Relaxed structures from a DFT study of an O vacancy near the interface of amorphous Al2O3 on amorphous InGaZnO4

They can include metastable forms and reference structures, such as a clean host or a free molecule. Learned potentials proposed many of the starting structures, and made any amorphous part.

A periodic cell (Al52Ga20In20O157Zn20), relaxed in r2SCAN:
269
Lattice="11 0 0 0 11 0 0 0 25.6374" pbc="T T T"
O 7.589 9.452 0.178
O 0.277 9.892 0.238
Ga 8.318 3.732 0.321
In 2.596 3.962 0.505
Zn 6.921 0.201 0.663
Zn 3.548 0.533 0.683
O 5.771 7.201 0.661
Ga 5.732 5.319 1.075
O 8.993 5.308 1.108
In 3.618 7.529 1.064
O 1.406 7.697 1.11
In 9.404 9.062 1.055
O 5.87 3.234 1.167
In 10.963 6.129 1.171
O 3.873 5.404 1.295
O 3.091 2.204 1.637
O 9.106 2.642 1.611
Zn 0.012 2.87 1.641
O 3.349 9.798 1.589
O 0.42 0.943 1.743
Zn 1.47 9.616 1.836
O 0.954 4.455 2.177
O 5.824 0.278 2.336
O 9.653 7.524 2.546
O 8.804 10.571 2.47
Ga 5.823 2.111 2.563
O 6.413 5.55 2.873
Zn 8.464 5.801 2.964
Ga 10.378 0.28 3.091
O 4.317 7.692 3.083
Ga 2.857 2.018 3.435
Zn 8.873 2.863 3.512
O 0.414 9.708 3.497
In 4.289 9.871 3.482
O 1.067 6.707 3.695
O 7.18 2.068 3.814
O 4.613 2.671 3.88
Zn 5.007 4.684 3.977
Ga 1.352 4.864 3.97
Ga 10.745 7.965 3.979
O 2.917 0.348 4.141
In 7.395 10.909 4.136
O 9.364 4.537 4.268
Zn 2.89 7.11 4.261
In 6.049 7.315 4.298
O 1.645 2.995 4.366
O 10.117 1.449 4.489
O 6.041 9.38 4.456
O 3.219 5.178 4.556
O 7.939 6.885 5.019
Zn 1.617 10.181 5.033
O 2.971 8.822 5.124
Ga 5.713 2.408 5.505
O 6.182 4.212 5.533
O 8.777 10.055 5.496
Zn 0.122 2.95 5.659
O 10.663 8.11 5.779
O 6.588 0.88 5.94
O 0.857 4.903 5.891
In 8.284 4.975 5.974
O 5.061 6.815 6.124
In 2.794 4.036 6.376
In 9.775 0.542 6.502
O 4.136 2.316 6.581
In 8.677 8.23 6.612
Zn 0.292 6.521 6.745
O 0.836 10.74 6.724
In 3.878 8.282 6.939
O 9.711 2.632 7.021
Zn 2.728 0.922 7.103
O 1.486 2.521 7.176
O 4.139 10.388 7.309
Zn 5.647 5.386 7.376
O 9.412 6.285 7.399
O 1.746 7.671 7.611
In 6.349 10.814 7.671
O 7.422 4.431 7.805
O 7.033 8.802 7.801
Ga 0.809 9.282 7.889
O 3.992 4.501 8.024
O 8.428 0.41 8.153
In 8.076 2.551 8.516
O 6.064 1.875 8.641
Ga 4.399 2.708 8.553
O 10.109 9.031 8.606
In 0.24 3.044 8.799
Zn 8.534 5.51 9.037
O 3.317 1.163 9.114
O 4.187 8.316 9.05
Ga 3.865 10.212 9.217
O 5.919 6.105 9.268
O 1.943 9.755 9.343
O 10.94 1.101 9.512
O 9.435 3.803 9.648
Zn 2.246 7.59 9.579
In 6.298 8.14 9.659
O 5.686 10.386 9.81
O 1.687 3.892 10.007
In 9.344 10.936 10.011
Zn 1.635 0.511 10.109
Ga 9.982 7.896 10.125
O 8.311 7.065 10.227
Ga 4.688 5.279 10.339
O 4.531 3.413 10.378
O 0.48 6.913 10.372
Zn 6.095 1.265 10.551
O 8.048 1.516 10.585
O 3.196 6.401 10.763
Ga 2.876 3 11.19
O 9.755 9.363 11.293
In 1.197 5.317 11.598
O 2.171 1.392 11.693
In 9.183 2.85 11.726
O 3.385 9.361 11.812
O 5.433 5.924 12.015
Zn 7.526 6.282 11.97
Ga 4.221 7.506 11.966
O 5.896 8.48 11.955
O 5.208 1.22 12.232
O 10.955 3.668 12.262
O 8.116 4.537 12.392
Zn 5.004 10.323 12.377
O 2.835 4.228 12.534
O 10.108 1.053 12.738
Ga 0.928 1.264 13.029
Ga 9.797 8.943 13.097
O 8.304 7.752 13.212
Ga 2.291 9.123 13.311
Zn 4.349 4.894 13.428
O 0.547 8.28 13.406
O 3.26 7.362 13.502
O 0.587 5.612 13.638
Ga 5.925 2.034 13.678
O 7.78 2.181 13.749
Ga 6.691 8.439 13.764
O 1.529 10.753 13.9
O 5.869 3.838 14.015
Al 0.061 3.993 14.054
Al 7.747 4.061 14.051
O 6.251 10.194 14.058
O 0.98 2.504 14.337
Al 0.652 6.988 14.639
O 9.489 9.94 14.59
In 9.31 1.074 14.773
O 9.434 3.799 14.837
O 7.47 5.586 15.03
O 3.119 9.243 15.101
O 5.739 7.614 15.219
O 4.129 5.704 15.339
Al 3.649 7.517 15.319
O 5.317 1.453 15.369
O 10.211 7.245 15.604
Al 1.948 10.448 15.64
O 1.978 6.785 15.739
Al 6.186 10.934 15.663
O 3.073 3.408 15.828
Al 5.831 5.696 15.821
Al 8.649 6.496 16.042
Al 1.407 2.525 16.081
O 0.666 4.271 16.079
Al 2.452 5.057 16.08
Al 9.834 8.983 16.058
O 7.828 0.316 16.216
O 2.248 1.004 16.311
Al 4.6 2.768 16.404
O 8.19 8.251 16.357
O 0.471 9.676 16.372
O 10.532 1.876 16.474
Al 9.822 3.579 16.663
O 5.749 4.107 16.771
O 5.533 9.759 16.793
Al 6.515 8.226 16.929
O 8.076 2.813 17.24
O 8.93 5.151 17.19
O 3.961 7.672 17.293
O 6.65 6.397 17.364
Al 7.283 4.328 17.624
O 2.731 10.175 17.709
Al 7.902 1.156 17.771
Al 4.19 9.319 17.845
O 4.298 1.947 17.924
O 2.522 5.218 17.853
Al 2.637 1.065 18.147
O 1.538 2.587 18.065
Al 0.986 9.596 18.086
Al 2.733 6.883 18.333
O 10.318 3.522 18.503
O 6.485 0.547 18.646
Al 10.883 1.797 18.648
Al 1.159 4.313 18.645
O 1.376 7.959 18.567
O 10.188 9.104 18.562
O 6.74 8.509 18.712
O 0.864 0.213 18.846
O 9.319 0.82 18.764
O 0.123 5.757 18.895
Al 7.205 6.794 19.143
Al 9.461 5.057 19.215
O 7.47 4.751 19.334
O 8.944 6.844 19.326
Al 10.697 7.449 19.278
Al 5.118 1.533 19.468
O 4.548 9.359 19.633
Al 9.477 10.306 19.662
Al 6.378 9.98 19.787
O 3.34 0.912 19.889
O 3.455 6.743 19.947
O 1.891 4.242 20.348
O 5.952 6.402 20.351
O 0.439 1.927 20.46
O 5.975 2.826 20.462
O 7.988 10.177 20.512
Al 0.959 0.208 20.736
Al 4.839 7.773 20.736
Al 6.158 4.645 20.802
O 5.569 0.37 20.877
O 9.77 4.731 20.95
O 2.07 9.774 20.864
Al 3.757 10.498 20.941
O 0.098 7.497 21.009
Al 2.938 5.488 21.07
O 10.431 10.367 21.104
Al 1.291 3.015 21.487
O 6.185 8.796 21.46
O 4.378 4.618 21.68
Al 6.601 1.672 21.812
Al 0.021 5.821 21.84
Al 1.662 8.182 21.782
O 3.611 8.219 22.013
Al 7.581 9.62 22.137
O 8.27 2.345 22.246
O 1.804 6.285 22.166
O 7.201 4.856 22.309
Al 8.884 4.182 22.395
O 0.989 0.477 22.549
O 2.687 2.469 22.518
O 0.414 3.989 22.645
O 3.869 10.938 22.758
Al 4.147 3.377 22.925
Al 10.599 10.224 22.89
O 7.003 0.124 23.003
O 9.019 9.037 23.013
O 5.607 2.389 23.129
O 9.72 5.947 23.114
Al 2.465 0.855 23.313
O 0.779 8.866 23.282
O 5.193 6.566 23.65
Al 4.181 7.959 23.635
Al 6.716 5.815 23.732
Al 5.36 10.86 23.735
Al 9.124 7.427 23.845
Al 8.694 1.702 23.868
O 9.986 0.507 24.192
O 9.321 3.52 24.212
O 5.398 9.159 24.246
Al 0.106 3.908 24.344
O 4.083 3.499 24.691
O 2.854 8.047 24.758
O 2.152 0.515 24.972
Al 5.719 2.638 25.026
Al 1.047 8.376 25.006
O 6.755 4.647 25.11
Al 6.613 8.158 25.109
O 5.192 0.819 25.233
O 7.5 1.948 25.181
O 1.003 5.131 25.215
O 10.244 7.641 25.233
O 0.589 2.55 25.345
Al 0.443 0.722 25.508

A periodic cell (Al52Ga20In20O157Zn20, charge +1, net moment 1 μB), relaxed in r2SCAN:
269
Lattice="11 0 0 0 11 0 0 0 25.6374" pbc="T T T"
O 7.57 9.405 0.088
O 0.284 9.915 0.218
Ga 8.333 3.733 0.341
In 2.595 3.975 0.509
Zn 6.919 0.134 0.719
Zn 3.569 0.542 0.72
O 5.767 7.246 0.773
In 9.368 9.024 1
Ga 5.727 5.342 1.125
O 8.994 5.307 1.117
In 3.608 7.55 1.117
O 5.878 3.271 1.193
In 10.972 6.132 1.181
O 1.432 7.725 1.162
O 3.867 5.428 1.273
O 3.089 2.223 1.642
O 9.132 2.637 1.614
O 3.342 9.805 1.604
O 0.42 0.944 1.739
Zn 0.031 2.881 1.657
Zn 1.459 9.685 1.87
O 0.972 4.47 2.166
O 5.791 0.286 2.343
O 8.749 10.574 2.383
O 9.65 7.529 2.517
Ga 5.808 2.123 2.573
O 6.402 5.549 2.906
Ga 10.317 0.282 3.05
Zn 8.459 5.813 2.981
O 4.285 7.689 3.129
Ga 2.839 2.031 3.445
Zn 8.866 2.871 3.516
O 0.364 9.725 3.491
In 4.255 9.869 3.523
O 1.037 6.703 3.699
O 7.178 2.065 3.801
O 4.596 2.672 3.892
Zn 4.991 4.689 4.018
Ga 1.331 4.864 3.981
Ga 10.721 7.973 3.973
O 2.873 0.351 4.129
In 7.371 10.916 4.133
O 1.593 2.994 4.344
O 9.367 4.542 4.268
Zn 2.854 7.109 4.301
In 6.038 7.321 4.312
O 10.081 1.436 4.46
O 6.024 9.385 4.46
O 3.196 5.173 4.573
O 7.936 6.883 5.008
Zn 1.568 10.194 5.033
O 2.93 8.837 5.138
Ga 5.686 2.409 5.525
O 6.175 4.207 5.545
O 8.762 10.048 5.461
Zn 0.108 2.951 5.664
O 10.648 8.118 5.772
O 6.561 0.878 5.932
O 0.844 4.907 5.903
In 8.284 4.971 5.978
O 5.039 6.816 6.129
In 2.773 4.057 6.411
In 9.75 0.542 6.476
O 4.11 2.327 6.591
In 8.664 8.233 6.607
Zn 0.277 6.531 6.748
O 0.808 10.75 6.729
In 3.858 8.288 6.946
O 9.689 2.631 7
Zn 2.707 0.926 7.115
O 1.469 2.525 7.177
O 4.121 10.393 7.313
Zn 5.642 5.392 7.383
O 9.398 6.292 7.397
O 1.73 7.676 7.612
In 6.33 10.814 7.669
O 7.414 4.433 7.805
O 7.019 8.804 7.794
Ga 0.795 9.289 7.891
O 3.99 4.508 8.045
O 8.414 0.408 8.133
In 8.065 2.548 8.507
O 6.054 1.87 8.634
Ga 4.39 2.707 8.561
O 10.093 9.031 8.604
In 0.23 3.042 8.806
Zn 8.524 5.51 9.036
O 3.303 1.166 9.122
O 4.174 8.319 9.054
Ga 3.851 10.214 9.224
O 5.914 6.108 9.271
O 1.929 9.758 9.344
O 10.923 1.105 9.527
O 9.424 3.799 9.639
Zn 2.235 7.596 9.583
In 6.289 8.142 9.656
O 5.675 10.386 9.813
O 1.692 3.882 10.002
In 9.33 10.92 9.985
Zn 1.617 0.508 10.117
Ga 9.974 7.889 10.121
O 8.303 7.062 10.226
Ga 4.677 5.274 10.33
O 4.536 3.405 10.384
O 0.474 6.911 10.372
Zn 6.088 1.267 10.55
O 8.041 1.504 10.575
O 3.186 6.396 10.762
Ga 2.877 2.985 11.186
O 9.746 9.359 11.285
In 1.211 5.315 11.588
O 2.168 1.382 11.699
In 9.175 2.843 11.708
O 3.38 9.355 11.811
O 5.424 5.918 12.012
Zn 7.514 6.265 11.958
Ga 4.215 7.499 11.965
O 5.888 8.474 11.954
O 5.206 1.215 12.236
O 10.944 3.677 12.236
O 8.109 4.524 12.394
Zn 5.003 10.319 12.369
O 2.835 4.213 12.529
O 10.104 1.068 12.748
Ga 0.925 1.264 13.031
Ga 9.789 8.923 13.08
O 8.298 7.73 13.213
Ga 2.283 9.117 13.303
Zn 4.347 4.882 13.418
O 0.542 8.266 13.4
O 3.251 7.357 13.503
Ga 5.918 2.031 13.682
O 0.626 5.588 13.652
O 7.773 2.177 13.767
Ga 6.687 8.427 13.754
O 1.507 10.742 13.897
O 5.863 3.836 14.029
Al 0.048 3.982 14.014
Al 7.747 4.049 14.054
O 6.248 10.18 14.058
O 0.978 2.514 14.337
Al 0.662 6.977 14.633
O 9.478 9.927 14.569
In 9.305 1.062 14.768
O 9.445 3.809 14.836
O 7.47 5.561 15.052
O 3.106 9.236 15.104
O 5.741 7.599 15.222
O 4.119 5.694 15.337
Al 3.643 7.509 15.314
O 5.316 1.442 15.375
O 10.213 7.229 15.589
Al 1.926 10.435 15.628
Al 6.189 10.924 15.657
O 3.066 3.394 15.836
Al 5.82 5.678 15.816
O 1.973 6.782 15.758
Al 8.659 6.479 16.036
Al 9.825 8.966 16.022
Al 1.403 2.513 16.081
O 0.668 4.258 16.145
Al 2.449 5.046 16.078
O 7.831 0.303 16.217
O 2.236 0.983 16.311
Al 4.595 2.754 16.405
O 8.196 8.231 16.367
O 0.454 9.658 16.376
O 10.531 1.862 16.474
Al 9.84 3.575 16.656
O 5.737 4.096 16.782
O 5.541 9.753 16.799
Al 6.513 8.21 16.923
O 8.082 2.817 17.23
O 8.949 5.151 17.207
O 3.965 7.669 17.288
O 6.644 6.38 17.374
Al 7.281 4.33 17.609
O 2.722 10.157 17.727
Al 7.908 1.16 17.759
Al 4.19 9.315 17.837
O 4.287 1.925 17.926
O 2.528 5.211 17.855
Al 2.63 1.042 18.14
O 1.54 2.558 18.076
Al 0.973 9.573 18.084
Al 2.734 6.878 18.315
O 10.328 3.51 18.505
O 6.493 0.557 18.65
Al 10.888 1.784 18.648
Al 1.168 4.292 18.622
O 1.368 7.939 18.591
O 10.19 9.092 18.598
O 6.74 8.499 18.717
O 9.317 0.824 18.768
O 0.859 0.189 18.852
O 0.147 5.731 19.003
Al 7.21 6.787 19.135
Al 9.458 5.029 19.204
O 7.463 4.731 19.331
O 8.946 6.817 19.332
Al 10.68 7.441 19.293
Al 5.112 1.532 19.462
O 4.555 9.359 19.636
Al 9.478 10.313 19.664
Al 6.386 9.988 19.767
O 3.317 0.9 19.903
O 3.488 6.736 19.921
O 1.951 4.202 20.327
O 5.977 6.403 20.372
O 0.46 1.901 20.479
O 5.95 2.832 20.475
O 7.987 10.17 20.514
Al 0.992 0.185 20.723
Al 4.857 7.775 20.719
Al 6.183 4.644 20.784
O 5.568 0.371 20.871
O 9.747 4.664 20.939
O 2.086 9.732 20.893
Al 3.775 10.502 20.942
Al 2.983 5.468 21.031
O 0.048 7.501 21.042
O 10.438 10.398 21.102
Al 1.34 2.993 21.468
O 6.169 8.805 21.492
O 4.415 4.661 21.747
Al 0.061 5.714 21.735
Al 1.674 8.12 21.727
Al 6.597 1.663 21.798
O 3.618 8.148 22.018
O 1.809 6.261 22.079
Al 7.569 9.635 22.142
O 8.26 2.333 22.23
O 7.219 4.848 22.311
Al 8.88 4.117 22.371
O 2.709 2.45 22.521
O 1.034 0.405 22.567
O 0.461 3.975 22.614
O 3.877 10.933 22.758
Al 4.162 3.363 22.933
Al 10.576 10.333 22.877
O 7.018 0.144 23.005
O 9.037 9.111 22.995
O 5.592 2.331 23.138
O 9.854 6.007 23.06
Al 2.489 0.853 23.332
O 0.587 8.709 23.291
Al 9.946 7.674 23.495
Al 4.189 8.094 23.644
Al 6.776 5.777 23.737
O 5.466 6.877 23.801
Al 5.37 10.979 23.753
Al 8.677 1.722 23.871
O 9.991 0.555 24.178
O 9.329 3.556 24.165
Al 0.12 3.941 24.319
O 5.316 9.305 24.327
O 4.11 3.544 24.686
O 2.842 8.076 24.742
O 2.171 0.534 24.99
Al 5.73 2.67 25.068
O 6.752 4.671 25.124
Al 6.452 8.168 25.11
Al 1.09 8.402 25.102
O 7.511 2.001 25.184
O 1.019 5.155 25.202
O 10.327 7.636 25.239
O 5.207 0.879 25.282
O 0.588 2.576 25.332
Al 0.458 0.752 25.518

A periodic cell (Al52Ga20In20O157Zn20, charge +1, net moment 1 μB), relaxed in r2SCAN:
269
Lattice="11 0 0 0 11 0 0 0 25.6374" pbc="T T T"
O 7.569 9.405 0.089
O 0.285 9.91 0.206
Ga 8.336 3.73 0.335
In 2.594 3.975 0.505
Zn 6.922 0.139 0.717
Zn 3.57 0.547 0.722
O 5.766 7.247 0.778
In 9.366 9.023 0.998
Ga 5.725 5.341 1.123
O 8.987 5.306 1.117
In 3.604 7.551 1.121
O 5.868 3.274 1.191
In 10.967 6.128 1.189
O 1.428 7.724 1.166
O 3.864 5.429 1.272
O 3.084 2.227 1.646
O 9.134 2.636 1.613
O 3.339 9.809 1.606
O 0.419 0.937 1.732
Zn 0.035 2.876 1.654
Zn 1.454 9.691 1.864
O 0.968 4.467 2.172
O 5.792 0.289 2.346
O 8.743 10.576 2.376
O 9.643 7.53 2.52
Ga 5.804 2.127 2.571
O 6.397 5.551 2.907
Ga 10.31 0.283 3.042
Zn 8.452 5.814 2.978
O 4.278 7.692 3.132
Ga 2.834 2.035 3.448
Zn 8.866 2.876 3.513
O 0.359 9.727 3.488
In 4.247 9.873 3.525
O 1.03 6.705 3.703
O 7.176 2.073 3.798
O 4.593 2.675 3.893
Zn 4.984 4.693 4.014
Ga 1.327 4.867 3.985
Ga 10.716 7.977 3.972
O 2.869 0.357 4.133
In 7.36 10.92 4.122
O 9.365 4.547 4.267
Zn 2.847 7.114 4.303
In 6.031 7.323 4.309
O 1.594 2.998 4.355
O 10.081 1.44 4.45
O 6.015 9.388 4.465
O 3.192 5.178 4.576
O 7.929 6.886 5.005
Zn 1.561 10.2 5.032
O 2.921 8.842 5.138
O 8.754 10.049 5.447
Ga 5.682 2.416 5.523
O 6.17 4.213 5.542
Zn 0.108 2.96 5.671
O 10.642 8.126 5.773
O 6.558 0.884 5.927
O 0.843 4.916 5.91
In 8.28 4.974 5.975
O 5.036 6.826 6.131
In 2.771 4.065 6.418
In 9.743 0.547 6.453
O 4.108 2.334 6.595
In 8.654 8.236 6.596
Zn 0.273 6.541 6.75
O 0.8 10.759 6.729
In 3.855 8.299 6.943
O 9.685 2.633 6.991
Zn 2.702 0.938 7.122
O 1.466 2.533 7.185
O 4.114 10.406 7.311
Zn 5.641 5.402 7.381
O 9.392 6.3 7.396
O 1.725 7.691 7.615
In 6.327 10.818 7.662
O 7.408 4.437 7.801
O 7.021 8.811 7.795
Ga 0.794 9.304 7.896
O 3.994 4.517 8.046
O 8.417 0.411 8.115
In 8.065 2.547 8.492
O 6.057 1.871 8.631
Ga 4.397 2.716 8.56
O 10.095 9.046 8.62
In 0.234 3.046 8.82
Zn 8.515 5.515 9.031
O 3.304 1.178 9.136
O 4.173 8.332 9.051
Ga 3.852 10.23 9.222
O 5.92 6.12 9.271
O 1.929 9.774 9.35
O 10.927 1.117 9.56
O 9.411 3.795 9.626
Zn 2.245 7.618 9.583
In 6.288 8.153 9.659
O 5.676 10.39 9.806
O 1.716 3.892 9.988
In 9.338 10.902 9.955
Ga 9.978 7.892 10.132
Zn 1.62 0.512 10.15
O 8.309 7.064 10.229
Ga 4.688 5.283 10.334
O 4.555 3.413 10.381
O 0.488 6.927 10.376
Zn 6.093 1.262 10.548
O 8.047 1.478 10.57
O 3.197 6.413 10.761
Ga 2.893 2.99 11.177
O 9.755 9.365 11.294
In 1.254 5.342 11.575
O 2.176 1.401 11.724
In 9.163 2.83 11.688
O 3.379 9.367 11.827
O 5.434 5.927 12.013
Zn 7.518 6.262 11.959
Ga 4.221 7.51 11.975
O 5.891 8.487 11.956
O 10.934 3.711 12.148
O 5.226 1.221 12.242
O 8.123 4.521 12.397
Zn 5.005 10.327 12.385
O 2.855 4.228 12.511
O 10.132 1.125 12.788
Ga 0.954 1.297 13.08
Ga 9.795 8.909 13.084
O 8.3 7.724 13.21
Ga 2.282 9.127 13.318
Zn 4.356 4.889 13.425
O 0.551 8.258 13.409
O 3.256 7.357 13.509
Ga 5.933 2.038 13.69
O 0.652 5.572 13.669
O 7.79 2.191 13.797
Ga 6.693 8.429 13.759
Al 10.994 3.985 13.893
O 1.505 10.758 13.922
O 5.872 3.841 14.021
Al 7.756 4.061 14.061
O 6.257 10.184 14.063
O 0.998 2.615 14.342
Al 0.673 6.967 14.644
O 9.48 9.913 14.57
In 9.304 1.042 14.781
O 9.478 3.877 14.839
O 7.466 5.569 15.053
O 3.105 9.238 15.107
O 5.742 7.609 15.224
O 4.132 5.698 15.342
Al 3.653 7.514 15.321
O 5.321 1.444 15.378
O 10.219 7.221 15.591
Al 1.932 10.437 15.655
Al 6.192 10.925 15.664
Al 5.828 5.684 15.832
O 1.984 6.775 15.767
O 3.066 3.398 15.851
Al 8.667 6.467 16.039
Al 9.827 8.958 16.03
Al 1.387 2.527 16.103
Al 2.489 5.056 16.112
O 7.836 0.282 16.228
O 2.23 0.998 16.311
O 10.523 1.869 16.415
Al 4.594 2.751 16.413
O 0.702 4.262 16.405
O 8.2 8.219 16.37
O 0.453 9.657 16.384
Al 9.839 3.566 16.671
O 5.739 4.092 16.783
O 5.542 9.757 16.804
Al 6.516 8.213 16.93
O 8.074 2.8 17.215
O 8.93 5.137 17.213
O 3.972 7.681 17.291
O 6.632 6.386 17.383
Al 7.279 4.308 17.618
O 2.718 10.163 17.714
Al 7.917 1.148 17.766
Al 4.192 9.325 17.843
O 4.288 1.918 17.93
O 2.603 5.221 17.883
O 1.526 2.522 18.119
Al 0.969 9.568 18.093
Al 2.628 1.042 18.15
Al 2.753 6.89 18.33
O 10.283 3.473 18.531
Al 1.133 4.312 18.477
O 1.377 7.939 18.594
O 10.184 9.076 18.593
O 6.498 0.554 18.656
Al 10.894 1.784 18.736
O 6.749 8.503 18.721
O 9.327 0.81 18.774
O 0.854 0.169 18.885
O 0.117 5.733 18.91
Al 7.207 6.786 19.139
Al 9.453 5.021 19.206
O 7.456 4.72 19.336
Al 10.68 7.423 19.278
O 8.938 6.81 19.351
Al 5.114 1.524 19.466
O 4.559 9.36 19.639
Al 9.484 10.296 19.669
Al 6.392 9.986 19.773
O 3.326 0.888 19.906
O 3.484 6.758 19.944
O 1.894 4.236 20.299
O 5.974 6.401 20.374
O 0.449 1.873 20.528
O 5.949 2.825 20.475
O 7.991 10.169 20.521
Al 4.86 7.774 20.732
Al 0.992 0.156 20.751
Al 6.177 4.639 20.782
O 5.574 0.365 20.879
O 9.764 4.665 20.939
O 2.094 9.717 20.9
Al 2.969 5.457 21.011
O 0.078 7.463 21.022
Al 3.78 10.493 20.952
O 10.438 10.365 21.114
Al 1.34 3.014 21.446
O 6.174 8.803 21.498
O 4.405 4.648 21.728
Al 0.084 5.699 21.746
Al 1.688 8.1 21.727
Al 6.599 1.663 21.799
O 3.628 8.161 22.031
O 1.831 6.252 22.104
Al 7.572 9.634 22.148
O 8.26 2.336 22.228
O 7.218 4.848 22.308
Al 8.884 4.124 22.367
O 2.702 2.444 22.504
O 1.037 0.362 22.591
O 0.47 3.974 22.621
O 3.881 10.938 22.764
Al 4.154 3.357 22.923
Al 10.571 10.309 22.892
O 7.024 0.145 23.013
O 9.032 9.095 23.007
O 5.591 2.332 23.137
O 9.859 5.993 23.063
Al 2.487 0.854 23.333
O 0.578 8.678 23.292
Al 9.938 7.656 23.509
Al 6.777 5.774 23.736
Al 4.191 8.096 23.654
O 5.473 6.883 23.808
Al 5.372 10.983 23.758
Al 8.672 1.718 23.866
O 9.985 0.549 24.179
O 9.328 3.554 24.165
Al 0.118 3.941 24.32
O 5.317 9.309 24.336
O 4.102 3.542 24.677
O 2.843 8.074 24.75
O 2.176 0.545 24.994
Al 5.728 2.676 25.063
O 6.746 4.666 25.12
Al 6.452 8.167 25.114
Al 1.088 8.39 25.101
O 7.51 2.004 25.184
O 1.014 5.155 25.208
O 5.209 0.884 25.286
O 0.585 2.575 25.332
O 10.32 7.626 25.25
Al 0.457 0.75 25.509
